Relaxed surfaces of CaRhTeO6 (P312)

Miller indices refer to the conventional cell with roughly a = 5.2 Å, c = 5.1 Å. A slab's termination, or an adsorbate's site, needn't be the most stable one. Unless it was free, the lattice is the bulk crystal's, which may come from another functional.

A (0001) slab with OH added as an adsorbate (4 Ca, 1 H, 25 O, 4 Rh and 4 Te atoms, net moment 5 μB), relaxed in r2SCAN with the first 25 atoms held:
38
Lattice="5.2242 0 0 0 8.8888 0 0 0 25.0616" pbc="T T F"
Ca 5.202 8.822 6.796
O 4.271 1.698 7.646
O 1.583 2.712 7.619
O 4.079 7.203 7.629
O 1.974 8.87 7.62
O 4.542 4.442 7.683
O 1.528 6.195 7.651
Rh 2.596 1.55 8.741
Rh 5.126 5.896 8.741
Te 0.007 2.974 8.761
Te 2.522 7.383 8.772
O 0.884 1.628 9.821
O 3.574 2.828 9.827
O 0.717 4.413 9.824
O 0.907 7.364 9.803
O 3.3 8.834 9.776
O 3.496 6.087 9.852
Ca 5.153 0.002 11.259
Ca 2.556 4.446 11.303
O 4.213 1.643 12.71
O 1.6 6.072 12.741
O 4.134 7.272 12.735
O 1.768 8.857 12.737
O 1.578 2.919 12.759
O 4.409 4.389 12.785
Rh 2.565 1.46 13.808
Te 5.18 2.956 13.811
Rh 5.115 5.979 13.825
Te 2.488 7.397 13.809
O 3.175 0.005 14.852
O 0.963 1.725 14.888
O 3.588 2.773 14.898
O 0.552 4.421 14.924
O 3.439 6.111 14.897
O 0.883 7.168 14.918
Ca 2.526 4.386 16.13
O 2.68 4.388 18.221
H 2.763 4.39 19.174

A (0001) slab (4 Ca, 24 O, 4 Rh and 4 Te atoms, net moment 4 μB), relaxed in r2SCAN with the first 25 atoms held:
36
Lattice="5.2242 0 0 0 8.8888 0 0 0 25.0616" pbc="T T F"
Ca 5.202 8.822 6.796
O 4.271 1.698 7.646
O 1.583 2.712 7.619
O 4.079 7.203 7.629
O 1.974 8.87 7.62
O 4.542 4.442 7.683
O 1.528 6.195 7.651
Rh 2.596 1.55 8.741
Rh 5.126 5.896 8.741
Te 0.007 2.974 8.761
Te 2.522 7.383 8.772
O 0.884 1.628 9.821
O 3.574 2.828 9.827
O 0.717 4.413 9.824
O 0.907 7.364 9.803
O 3.3 8.834 9.776
O 3.496 6.087 9.852
Ca 5.153 0.002 11.259
Ca 2.556 4.446 11.303
O 4.213 1.643 12.71
O 1.6 6.072 12.741
O 4.134 7.272 12.735
O 1.768 8.857 12.737
O 1.578 2.919 12.759
O 4.409 4.389 12.785
Rh 2.583 1.453 13.819
Te 5.186 2.938 13.791
Rh 5.113 5.994 13.822
Te 2.478 7.419 13.8
O 3.165 0 14.878
O 0.951 1.74 14.906
O 3.628 2.759 14.933
O 0.512 4.425 14.944
O 3.438 6.147 14.919
O 0.9 7.159 14.942
Ca 2.51 4.381 15.767

A (0001) slab (4 Ca, 24 O, 4 Rh and 4 Te atoms, net moment 4 μB), relaxed in HSE06+D4 with the first 25 atoms held:
36
Lattice="5.2242 0 0 0 8.8888 0 0 0 25.0616" pbc="T T F"
Ca 5.202 8.822 6.796
O 4.271 1.698 7.646
O 1.583 2.712 7.619
O 4.079 7.203 7.629
O 1.974 8.87 7.62
O 4.542 4.442 7.683
O 1.528 6.195 7.651
Rh 2.596 1.55 8.741
Rh 5.126 5.896 8.741
Te 0.007 2.974 8.761
Te 2.522 7.383 8.772
O 0.884 1.628 9.821
O 3.574 2.828 9.827
O 0.717 4.413 9.824
O 0.907 7.364 9.803
O 3.3 8.834 9.776
O 3.496 6.087 9.852
Ca 5.153 0.002 11.259
Ca 2.556 4.446 11.303
O 4.213 1.643 12.71
O 1.6 6.072 12.741
O 4.134 7.272 12.735
O 1.768 8.857 12.737
O 1.578 2.919 12.759
O 4.409 4.389 12.785
Rh 2.581 1.451 13.801
Te 5.184 2.937 13.768
Rh 5.113 5.994 13.798
Te 2.479 7.42 13.775
O 3.146 8.887 14.843
O 0.961 1.761 14.875
O 3.628 2.755 14.893
O 0.506 4.428 14.899
O 3.441 6.15 14.873
O 0.91 7.142 14.901
Ca 2.505 4.382 15.699

A (0001) slab with OH added as an adsorbate (4 Ca, 1 H, 25 O, 4 Rh and 4 Te atoms, net moment 4.3 μB), relaxed in HSE06+D4 with the first 25 atoms held:
38
Lattice="5.2242 0 0 0 8.8888 0 0 0 25.0616" pbc="T T F"
Ca 5.202 8.822 6.796
O 4.271 1.698 7.646
O 1.583 2.712 7.619
O 4.079 7.203 7.629
O 1.974 8.87 7.62
O 4.542 4.442 7.683
O 1.528 6.195 7.651
Rh 2.596 1.55 8.741
Rh 5.126 5.896 8.741
Te 0.007 2.974 8.761
Te 2.522 7.383 8.772
O 0.884 1.628 9.821
O 3.574 2.828 9.827
O 0.717 4.413 9.824
O 0.907 7.364 9.803
O 3.3 8.834 9.776
O 3.496 6.087 9.852
Ca 5.153 0.002 11.259
Ca 2.556 4.446 11.303
O 4.213 1.643 12.71
O 1.6 6.072 12.741
O 4.134 7.272 12.735
O 1.768 8.857 12.737
O 1.578 2.919 12.759
O 4.409 4.389 12.785
Rh 2.553 1.441 13.781
Te 5.175 2.979 13.773
Rh 5.124 5.989 13.811
Te 2.497 7.378 13.794
O 3.164 0.002 14.814
O 1.005 1.703 14.824
O 3.617 2.744 14.865
O 0.563 4.408 14.892
O 3.443 6.122 14.873
O 0.897 7.166 14.885
Ca 2.551 4.392 16.066
O 2.649 4.388 18.162
H 2.7 4.393 19.116

A (0001) slab (4 Ca, 24 O, 4 Rh and 4 Te atoms, net moment 4 μB), relaxed in RPBE:
36
Lattice="5.2718 0 0 0 9.131 0 0 0 25.3765" pbc="T T F"
Ca 5.268 0.045 8.131
O 3.223 0.036 8.911
O 1.071 1.746 8.943
O 3.616 6.353 8.919
O 0.939 7.372 8.923
O 3.679 2.769 8.962
O 0.641 4.553 8.99
Te 2.657 1.539 10.11
Rh 0.015 3.084 10.07
Te 5.232 6.07 10.067
Rh 2.617 7.555 10.054
O 1.881 0.052 11.126
O 4.299 1.587 11.168
O 1.683 2.888 11.192
O 4.519 4.581 11.173
O 1.653 6.237 11.154
O 4.341 7.456 11.155
Ca 2.64 4.558 12.716
Ca 5.268 9.124 12.66
O 3.389 0.016 14.203
O 0.983 1.672 14.222
O 3.567 2.89 14.221
O 0.755 4.618 14.25
O 3.609 6.152 14.208
O 0.953 7.454 14.184
Te 2.676 1.504 15.309
Rh 0.019 2.99 15.322
Te 5.251 6.105 15.265
Rh 2.621 7.649 15.306
O 1.565 6.311 16.433
O 4.229 7.335 16.414
O 1.995 9.118 16.386
O 4.292 1.787 16.457
O 1.697 2.807 16.453
O 4.685 4.601 16.466
Ca 2.64 4.611 17.245

A (0001) slab with H added as an adsorbate (4 Ca, 1 H, 24 O, 4 Rh and 4 Te atoms, net moment 3 μB), relaxed in RPBE with the first 25 atoms held:
37
Lattice="5.2718 0 0 0 9.131 0 0 0 25.3765" pbc="T T F"
Ca 5.268 0.045 6.881
O 3.223 0.036 7.661
O 1.071 1.746 7.693
O 3.679 2.769 7.712
O 0.641 4.553 7.74
O 3.616 6.353 7.669
O 0.939 7.372 7.673
Rh 0.015 3.084 8.82
Te 5.232 6.07 8.817
Rh 2.617 7.555 8.804
Te 2.657 1.539 8.86
O 1.881 0.052 9.876
O 4.299 1.587 9.918
O 1.683 2.888 9.942
O 4.519 4.581 9.923
O 1.653 6.237 9.904
O 4.341 7.456 9.905
Ca 5.268 9.124 11.41
Ca 2.64 4.558 11.466
O 0.953 7.454 12.934
O 3.389 0.016 12.953
O 0.983 1.672 12.972
O 3.567 2.89 12.971
O 0.755 4.618 13
O 3.609 6.152 12.958
Te 2.684 1.529 14.012
Te 0.012 6.109 14.013
Rh 2.676 7.582 14.033
Rh 0.015 3.01 14.084
O 4.314 7.409 15.143
H 0.931 0.009 15.161
O 4.276 1.674 15.176
O 1.693 2.785 15.208
O 4.682 4.609 15.236
O 1.636 6.256 15.16
O 1.916 9.103 15.205
Ca 2.655 4.559 16.022

A (2-1-12) slab with OH added as an adsorbate (4 Ca, 1 H, 25 O, 4 Rh and 4 Te atoms, net moment 5 μB), relaxed in r2SCAN with the first 9 atoms held:
38
Lattice="7.1999 0 0 0 8.8888 0 0 0 20.9885" pbc="T T F"
O 4.415 4.441 6.073
O 4.067 7.154 6.346
O 3.967 1.881 6.442
O 6.831 1.732 6.512
O 6.899 7.189 6.491
Rh 5.603 5.991 6.564
O 6.85 4.386 6.699
Te 5.509 2.962 6.771
Ca 2.03 4.246 6.751
O 2.339 8.848 8
O 2.253 6.021 8.127
Ca 0.018 0.145 8.187
Te 3.598 7.434 8.207
Rh 3.58 1.503 8.39
O 2.064 2.818 8.389
O 5.069 6.061 8.371
O 4.886 8.836 8.497
O 5.02 2.993 8.587
O 0.471 4.43 9.929
O 0.266 7.343 9.857
O 0.256 1.617 10.085
Rh 1.737 5.881 10.101
O 3.305 7.197 10.101
Te 1.694 2.892 10.286
Ca 5.283 4.574 10.34
O 3.076 1.545 10.376
O 2.949 4.363 10.514
Te 7.035 7.459 11.689
O 5.631 2.786 11.766
Ca 3.344 8.703 11.756
O 5.686 8.82 11.802
O 1.43 6.309 11.939
Rh 6.893 1.588 12.049
O 5.812 6.146 12.008
O 1.239 2.776 12.164
O 1.001 8.851 12.273
O 6.599 1.423 13.939
H 7.081 2.147 14.359

A (2-1-12) slab with O added as an adsorbate (4 Ca, 25 O, 4 Rh and 4 Te atoms, net moment 4 μB), relaxed in r2SCAN with the first 9 atoms held:
37
Lattice="7.1999 0 0 0 8.8888 0 0 0 20.9885" pbc="T T F"
O 4.415 4.441 6.073
O 4.067 7.154 6.346
O 3.967 1.881 6.442
O 6.831 1.732 6.512
O 6.899 7.189 6.491
Rh 5.603 5.991 6.564
O 6.85 4.386 6.699
Te 5.509 2.962 6.771
Ca 2.03 4.246 6.751
O 2.307 8.852 7.951
O 2.262 6.008 8.12
Ca 7.192 0.116 8.156
Te 3.581 7.444 8.192
Rh 3.532 1.506 8.368
O 1.958 2.794 8.402
O 5.085 6.085 8.376
O 4.861 8.875 8.436
O 5.018 2.971 8.589
O 0.299 7.46 9.937
Rh 1.776 5.983 10.117
O 3.292 7.292 10.082
O 0.473 4.413 10.157
O 2.991 1.502 10.322
O 0.235 1.723 10.334
Te 1.77 3.004 10.303
O 3.037 4.446 10.413
Ca 5.337 4.497 10.384
O 5.519 8.718 11.744
O 5.183 2.61 11.833
Te 6.989 7.41 11.754
Ca 3.105 8.683 11.781
Rh 6.575 1.521 12.034
O 5.792 6.069 12.032
O 1.434 6.466 12.061
O 1.835 2.8 12.316
O 0.698 0.051 12.545
O 0.54 2.824 12.829

A (2-1-12) slab with O added as an adsorbate (4 Ca, 25 O, 4 Rh and 4 Te atoms, net moment 6 μB), relaxed in r2SCAN with the first 9 atoms held:
37
Lattice="7.1999 0 0 0 8.8888 0 0 0 20.9885" pbc="T T F"
O 4.415 4.441 6.073
O 4.067 7.154 6.346
O 3.967 1.881 6.442
O 6.831 1.732 6.512
O 6.899 7.189 6.491
Rh 5.603 5.991 6.564
O 6.85 4.386 6.699
Te 5.509 2.962 6.771
Ca 2.03 4.246 6.751
O 2.34 8.846 7.999
O 2.254 6.02 8.126
Ca 0.021 0.167 8.201
Te 3.601 7.434 8.207
Rh 3.578 1.502 8.389
O 2.052 2.807 8.385
O 5.071 6.061 8.372
O 4.887 8.837 8.501
O 5.018 2.992 8.586
O 0.468 4.427 9.933
O 0.285 7.361 9.856
O 0.249 1.621 10.121
Rh 1.74 5.876 10.095
O 3.304 7.195 10.1
Te 1.683 2.883 10.285
O 3.076 1.544 10.373
Ca 5.283 4.556 10.351
O 2.946 4.357 10.497
Te 7.054 7.467 11.685
Ca 3.355 8.701 11.749
O 5.664 2.838 11.83
O 5.717 8.862 11.801
O 1.43 6.304 11.936
O 5.79 6.191 11.986
Rh 6.92 1.601 12.153
O 1.287 2.788 12.17
O 1.018 8.837 12.323
O 6.707 1.518 13.901

A (2-1-12) slab with O2H added as an adsorbate (4 Ca, 1 H, 26 O, 4 Rh and 4 Te atoms, net moment 5 μB), relaxed in r2SCAN with the first 9 atoms held:
39
Lattice="7.1999 0 0 0 8.8888 0 0 0 20.9885" pbc="T T F"
O 4.415 4.441 6.073
O 4.067 7.154 6.346
O 3.967 1.881 6.442
O 6.831 1.732 6.512
O 6.899 7.189 6.491
Rh 5.603 5.991 6.564
O 6.85 4.386 6.699
Te 5.509 2.962 6.771
Ca 2.03 4.246 6.751
O 2.339 8.847 7.999
O 2.253 6.022 8.126
Ca 0.018 0.146 8.188
Te 3.599 7.434 8.207
Rh 3.578 1.503 8.389
O 2.056 2.811 8.383
O 5.072 6.062 8.371
O 4.886 8.838 8.501
O 5.018 2.991 8.586
O 0.471 4.434 9.923
O 0.274 7.358 9.871
O 0.254 1.618 10.097
Rh 1.738 5.885 10.1
O 3.303 7.201 10.102
Te 1.691 2.898 10.28
O 3.071 1.55 10.375
Ca 5.286 4.555 10.351
O 2.95 4.365 10.5
Te 7.042 7.451 11.704
O 5.655 2.828 11.792
Ca 3.348 8.708 11.754
O 5.695 8.824 11.836
O 1.426 6.289 11.944
O 5.81 6.146 12.013
Rh 6.913 1.579 12.058
O 1.252 2.787 12.166
O 1.008 8.829 12.32
O 6.616 1.528 13.943
H 0.38 3.157 13.931
O 7.052 2.671 14.602

A (2-1-12) slab with O2H added as an adsorbate (4 Ca, 1 H, 26 O, 4 Rh and 4 Te atoms, net moment 5 μB), relaxed in r2SCAN with the first 9 atoms held:
39
Lattice="7.1999 0 0 0 8.8888 0 0 0 20.9885" pbc="T T F"
O 4.415 4.441 6.073
O 4.067 7.154 6.346
O 3.967 1.881 6.442
O 6.831 1.732 6.512
O 6.899 7.189 6.491
Rh 5.603 5.991 6.564
O 6.85 4.386 6.699
Te 5.509 2.962 6.771
Ca 2.03 4.246 6.751
O 2.339 8.854 7.999
O 2.278 6.012 8.134
Ca 0.017 0.126 8.159
Te 3.604 7.446 8.213
Rh 3.58 1.509 8.394
O 2.085 2.843 8.409
O 5.082 6.08 8.372
O 4.89 8.849 8.465
O 5.018 3.002 8.586
O 0.309 7.31 9.818
O 0.485 4.432 9.942
O 0.261 1.612 10.026
Rh 1.768 5.869 10.103
O 3.321 7.204 10.109
Te 1.693 2.883 10.306
Ca 5.272 4.623 10.294
O 3.065 1.527 10.386
O 2.958 4.344 10.567
O 5.664 8.77 11.496
O 5.558 2.796 11.641
Te 7.032 7.431 11.637
Ca 3.354 8.729 11.837
Rh 6.764 1.536 11.913
O 1.447 6.336 11.933
O 5.817 6.131 12.016
O 1.143 2.723 12.154
O 0.885 8.867 12.311
O 4.681 1.183 13.7
O 6.115 1.331 13.754
H 4.406 2.112 13.758

A (2-1-12) slab (4 Ca, 24 O, 4 Rh and 4 Te atoms, net moment 4 μB), relaxed in r2SCAN with the first 9 atoms held:
36
Lattice="7.1999 0 0 0 8.8888 0 0 0 20.9885" pbc="T T F"
O 4.415 4.441 6.073
O 4.067 7.154 6.346
O 3.967 1.881 6.442
O 6.831 1.732 6.512
O 6.899 7.189 6.491
Rh 5.603 5.991 6.564
O 6.85 4.386 6.699
Te 5.509 2.962 6.771
Ca 2.03 4.246 6.751
O 2.323 8.855 7.978
Ca 7.198 0.083 8.124
O 2.271 6.005 8.121
Te 3.587 7.437 8.2
Rh 3.559 1.508 8.387
O 2.027 2.813 8.398
O 5.083 6.075 8.376
O 4.874 8.854 8.471
O 5.022 2.982 8.592
O 0.294 7.426 9.901
O 0.444 4.41 10.016
O 0.239 1.629 10.111
Rh 1.758 5.951 10.104
O 3.297 7.254 10.093
Te 1.731 2.994 10.293
O 3.047 1.56 10.369
Ca 5.319 4.529 10.366
O 2.993 4.412 10.52
Te 7.011 7.401 11.722
Ca 3.285 8.691 11.739
O 5.669 8.824 11.793
Rh 6.915 1.539 11.923
O 5.616 2.735 11.979
O 5.692 6.169 11.984
O 1.354 6.32 12.049
O 1.247 2.709 12.144
O 0.905 8.882 12.416

A (0001) slab with CO added as an adsorbate (1 C, 4 Ca, 25 O, 4 Rh and 4 Te atoms, net moment 2 μB), relaxed in r2SCAN with the first 25 atoms held:
38
Lattice="5.2242 0 0 0 8.8888 0 0 0 25.0616" pbc="T T F"
Ca 5.202 8.822 6.796
O 4.271 1.698 7.646
O 1.583 2.712 7.619
O 4.079 7.203 7.629
O 1.974 8.87 7.62
O 4.542 4.442 7.683
O 1.528 6.195 7.651
Rh 2.596 1.55 8.741
Rh 5.126 5.896 8.741
Te 0.007 2.974 8.761
Te 2.522 7.383 8.772
O 0.884 1.628 9.821
O 3.574 2.828 9.827
O 0.717 4.413 9.824
O 0.907 7.364 9.803
O 3.3 8.834 9.776
O 3.496 6.087 9.852
Ca 5.153 0.002 11.259
Ca 2.556 4.446 11.303
O 4.213 1.643 12.71
O 1.6 6.072 12.741
O 4.134 7.272 12.735
O 1.768 8.857 12.737
O 1.578 2.919 12.759
O 4.409 4.389 12.785
Te 5.155 3.001 13.711
Te 2.477 7.373 13.765
Rh 2.594 1.474 13.854
Rh 5.148 5.96 13.853
O 3.466 6.138 14.921
O 0.967 7.261 14.93
O 3.668 2.736 14.962
O 0.616 4.31 14.98
O 3.106 0.022 15.135
O 1.298 1.282 15.408
Ca 2.597 4.443 15.872
C 2.055 0.411 16.036
O 2.025 0.048 17.168

A (0001) slab with CO added as an adsorbate (1 C, 4 Ca, 25 O, 4 Rh and 4 Te atoms, net moment 2 μB), relaxed in r2SCAN with the first 25 atoms held:
38
Lattice="5.2242 0 0 0 8.8888 0 0 0 25.0616" pbc="T T F"
Ca 5.202 8.822 6.796
O 4.271 1.698 7.646
O 1.583 2.712 7.619
O 4.079 7.203 7.629
O 1.974 8.87 7.62
O 4.542 4.442 7.683
O 1.528 6.195 7.651
Rh 2.596 1.55 8.741
Rh 5.126 5.896 8.741
Te 0.007 2.974 8.761
Te 2.522 7.383 8.772
O 0.884 1.628 9.821
O 3.574 2.828 9.827
O 0.717 4.413 9.824
O 0.907 7.364 9.803
O 3.3 8.834 9.776
O 3.496 6.087 9.852
Ca 5.153 0.002 11.259
Ca 2.556 4.446 11.303
O 4.213 1.643 12.71
O 1.6 6.072 12.741
O 4.134 7.272 12.735
O 1.768 8.857 12.737
O 1.578 2.919 12.759
O 4.409 4.389 12.785
Te 2.519 7.383 13.647
Rh 2.494 1.52 13.848
Te 5.143 2.897 13.809
Rh 5.064 5.9 13.858
O 0.85 1.696 14.944
O 3.547 2.82 14.927
O 3.36 6.094 14.865
O 0.5 4.394 14.979
O 1.086 7.462 15.115
O 2.895 8.748 15.168
Ca 2.46 4.363 15.873
C 1.777 8.346 15.892
O 1.547 8.633 17.02

A (0001) slab with CO added as an adsorbate (1 C, 4 Ca, 25 O, 4 Rh and 4 Te atoms), relaxed in HSE06+D4 with the first 25 atoms held:
38
Lattice="5.2242 0 0 0 8.8888 0 0 0 25.0616" pbc="T T F"
Ca 5.202 8.822 6.796
O 4.271 1.698 7.646
O 1.583 2.712 7.619
O 4.079 7.203 7.629
O 1.974 8.87 7.62
O 4.542 4.442 7.683
O 1.528 6.195 7.651
Rh 2.596 1.55 8.741
Rh 5.126 5.896 8.741
Te 0.007 2.974 8.761
Te 2.522 7.383 8.772
O 0.884 1.628 9.821
O 3.574 2.828 9.827
O 0.717 4.413 9.824
O 0.907 7.364 9.803
O 3.3 8.834 9.776
O 3.496 6.087 9.852
Ca 5.153 0.002 11.259
Ca 2.556 4.446 11.303
O 4.213 1.643 12.71
O 1.6 6.072 12.741
O 4.134 7.272 12.735
O 1.768 8.857 12.737
O 1.578 2.919 12.759
O 4.409 4.389 12.785
Te 5.145 3 13.685
Te 2.477 7.374 13.745
Rh 2.59 1.476 13.819
Rh 5.148 5.961 13.835
O 3.685 2.738 14.919
O 0.619 4.27 14.939
O 3.466 6.156 14.889
O 0.977 7.254 14.894
O 3.039 0.029 15.107
O 1.237 1.299 15.274
Ca 2.601 4.448 15.805
C 1.964 0.434 15.949
O 1.89 0.113 17.086

A (0001) slab (6 Ca, 36 O, 6 Rh and 6 Te atoms, net moment 6 μB), relaxed in r2SCAN+rVV10:
54
Lattice="5.2161 0 0 0 8.8724 0 0 0 29.9314" pbc="T T F"
Ca 5.199 8.799 8.016
O 1.596 2.72 8.839
O 1.975 8.86 8.841
O 4.277 1.693 8.866
O 4.532 4.439 8.905
O 1.525 6.185 8.873
O 4.07 7.191 8.852
Rh 2.602 1.551 9.96
Te 0.017 2.974 9.977
Rh 5.116 5.891 9.964
Te 2.517 7.374 9.996
O 0.896 1.633 11.039
O 3.58 2.826 11.044
O 0.72 4.411 11.044
O 0.899 7.361 11.019
O 3.3 8.822 10.998
O 3.486 6.073 11.072
Ca 5.152 0.025 12.471
Ca 2.555 4.429 12.493
O 4.209 1.645 13.887
O 1.542 2.793 13.888
O 4.413 4.389 13.921
O 1.613 6.07 13.878
O 4.161 7.234 13.877
O 1.803 8.829 13.916
Rh 2.514 1.517 14.971
Te 5.123 2.942 14.975
Rh 5.13 5.954 14.961
Te 2.521 7.379 14.956
O 0.625 4.393 16.015
O 3.435 6.081 16.044
O 0.886 7.229 16.043
O 3.231 8.825 16.01
O 0.814 1.634 16.053
O 3.483 2.797 16.054
Ca 5.089 8.866 17.438
Ca 2.492 4.462 17.461
O 4.157 1.637 18.859
O 1.529 2.925 18.912
O 4.344 4.385 18.934
O 1.532 6.069 18.892
O 4.064 7.262 18.887
O 1.708 8.847 18.887
Te 5.127 2.938 19.936
Rh 2.527 1.455 19.967
Rh 5.042 5.987 19.971
Te 2.411 7.41 19.954
O 3.112 0.002 21.027
O 0.903 1.749 21.058
O 3.574 2.755 21.079
O 0.452 4.424 21.091
O 3.367 6.129 21.065
O 0.832 7.156 21.093
Ca 2.445 4.363 21.916

A (0001) slab (3 Ca, 18 O, 3 Rh and 3 Te atoms, net moment 2.9 μB), relaxed in r2SCAN+rVV10 with the first 9 atoms held:
27
Lattice="5.1461 0 0 -2.5025 4.4966 0 0 0 28.5281" pbc="T T F"
Ca 2.596 4.455 12.48
O 0.947 1.533 13.919
O 3.514 2.757 13.885
O 0.72 4.467 13.884
Te 2.558 1.417 14.966
Rh -0.037 2.943 14.966
O 4.145 1.54 16.048
O 1.673 2.768 16.012
O -0.65 4.426 16.046
O 1.084 1.822 8.682
O 3.607 2.544 8.675
O 0.449 4.489 8.69
Ca 2.615 4.465 8.759
Te 2.551 1.463 9.892
Rh -0.008 2.965 9.854
O 1.611 0.077 10.844
O 4.221 1.367 10.839
O 1.828 2.976 10.835
Ca 2.564 4.399 17.472
O 0.916 1.539 18.861
O 3.457 2.708 18.857
O 0.675 4.417 18.867
Te 2.521 1.389 19.962
Rh -0.054 2.893 19.966
O 4.14 1.597 21.01
O 1.561 2.686 21.008
O -0.646 4.377 21.003

A (10-11) slab (4 Ca, 24 O, 4 Rh and 4 Te atoms, net moment 4 μB), relaxed in r2SCAN+rVV10 with the first 15 atoms held:
36
Lattice="5.1461 0 0 -2.533 6.668 0 0 0 27.424" pbc="T T F"
Rh -0.007 3.849 11.443
O 0.978 2.129 11.797
Ca 5.129 0.007 12.011
O 1.703 4.512 12.271
Te 2.589 2.832 12.581
O 3.253 1.061 12.938
O -0.971 3.72 13.21
O -1.632 6.59 14.214
O 1.883 2.646 14.41
Rh 2.496 0.851 14.795
O 0.947 5.8 15.148
Ca -0.048 3.677 15.363
O 4.206 1.515 15.623
Te 2.558 6.502 15.933
O 3.222 4.732 16.29
O 0.939 5.879 7.51
O 4.43 1.855 7.7
Rh 5 0.23 8.135
O -1.674 5.125 8.313
O 1.643 0.846 8.848
Ca 2.586 2.973 8.809
Te -0.07 5.774 9.15
O 0.66 4.027 9.55
O 4.112 0.043 9.796
O 3.479 2.926 10.856
O -0.727 5.666 10.945
O 1.546 0.706 16.559
O 0.899 3.643 17.45
O 1.88 6.357 17.736
Rh 2.605 4.527 18.183
Ca 2.46 0.654 18.65
O 3.494 2.785 18.577
Te 0.093 3.418 19.128
O -0.938 5.138 19.072
O 0.651 1.777 19.704
O 1.521 4.488 19.848

A (10-12) slab (5 Ca, 30 O, 5 Rh and 5 Te atoms, net moment 5 μB), relaxed in r2SCAN+rVV10 with the first 18 atoms held:
45
Lattice="5.1461 0 0 0.1106 10.23 0 0 0 26.2403" pbc="T T F"
O 0.75 4.632 11.047
Te 0.086 6.421 11.29
O 4.347 8.111 11.549
O 3.545 3.137 11.88
Ca 5.129 0.009 12.011
O 1.673 7.055 12.176
O 0.978 2.084 12.504
Rh 5.139 3.825 12.734
O 4.526 5.647 12.957
O 3.253 0.701 13.232
Te 2.589 2.491 13.475
O 1.703 4.181 13.733
O 1.012 9.437 14.064
Ca 2.596 6.309 14.196
O 4.175 3.125 14.361
O 3.591 8.384 14.688
Rh 2.606 10.125 14.918
O 1.883 1.717 15.142
O 3.48 0.842 7.494
O 1.019 10.125 7.954
Ca 5.229 8.18 8.136
Rh 4.998 1.637 8.42
O 4.41 3.323 8.545
O 3.186 8.584 8.719
Te 2.47 0.207 9.021
O 1.658 1.934 9.328
O 0.984 6.965 9.653
O 4.155 0.746 9.91
Ca 2.649 3.93 9.981
O 3.612 6.015 10.281
Rh 2.639 7.745 10.526
O 1.875 9.651 10.616
O 0.802 7.011 15.484
Te 5.194 8.831 15.718
O 4.205 0.301 15.911
O 3.571 5.635 16.152
Ca 5.084 2.398 16.359
O 1.67 9.616 16.488
O 1.026 4.437 16.825
Rh 0.157 6.213 17.146
O 4.604 8.06 17.347
O 3.245 3.073 17.611
Te 2.747 4.83 17.636
O 1.671 6.399 18.239
O 4.239 5.473 18.645

A (2-1-12) slab (6 Ca, 36 O, 6 Rh and 6 Te atoms, net moment 6 μB), relaxed in r2SCAN+rVV10:
54
Lattice="7.1617 0 0 0 8.8724 0 0 0 24.5832" pbc="T T F"
O 4.376 4.416 7.305
O 3.928 1.85 7.65
O 4.023 7.143 7.641
O 6.788 1.673 7.722
Rh 5.556 5.975 7.842
O 6.818 4.368 7.902
O 6.846 7.18 7.851
Te 5.496 2.935 7.951
Ca 2.017 4.31 7.958
O 2.299 8.848 9.228
O 2.175 6.04 9.373
Ca 7.15 0.105 9.53
O 2.042 2.822 9.536
Te 3.534 7.408 9.497
Rh 3.544 1.493 9.571
O 5.009 6.038 9.654
O 5.012 2.936 9.761
O 4.815 8.839 9.769
O 0.425 4.402 11.139
O 0.261 7.292 11.238
O 0.278 1.637 11.29
Rh 1.695 5.931 11.347
Te 1.677 2.957 11.436
O 3.195 7.24 11.391
O 3.088 1.632 11.52
Ca 5.262 4.422 11.515
O 2.943 4.394 11.648
O 5.748 8.83 12.935
O 5.603 6.069 13.063
Te 7.014 7.393 13.147
Ca 3.428 8.858 13.069
Rh 6.996 1.495 13.236
O 5.496 2.803 13.192
O 1.268 2.856 13.345
O 1.251 6.073 13.293
O 1.104 8.838 13.445
O 3.875 4.403 14.814
O 3.678 7.372 14.822
O 3.682 1.602 14.929
Rh 5.146 5.93 15.012
O 6.648 7.258 15.048
Te 5.156 2.971 15.086
Ca 1.54 4.541 15.053
O 6.515 1.603 15.21
O 6.392 4.412 15.355
Te 3.195 7.371 16.633
Ca 6.674 8.746 16.625
Rh 3.135 1.539 16.741
O 1.845 2.744 16.732
O 1.872 8.805 16.681
O 4.668 2.707 16.943
O 1.903 6.109 16.861
O 4.763 6.287 16.933
O 4.314 8.852 17.278
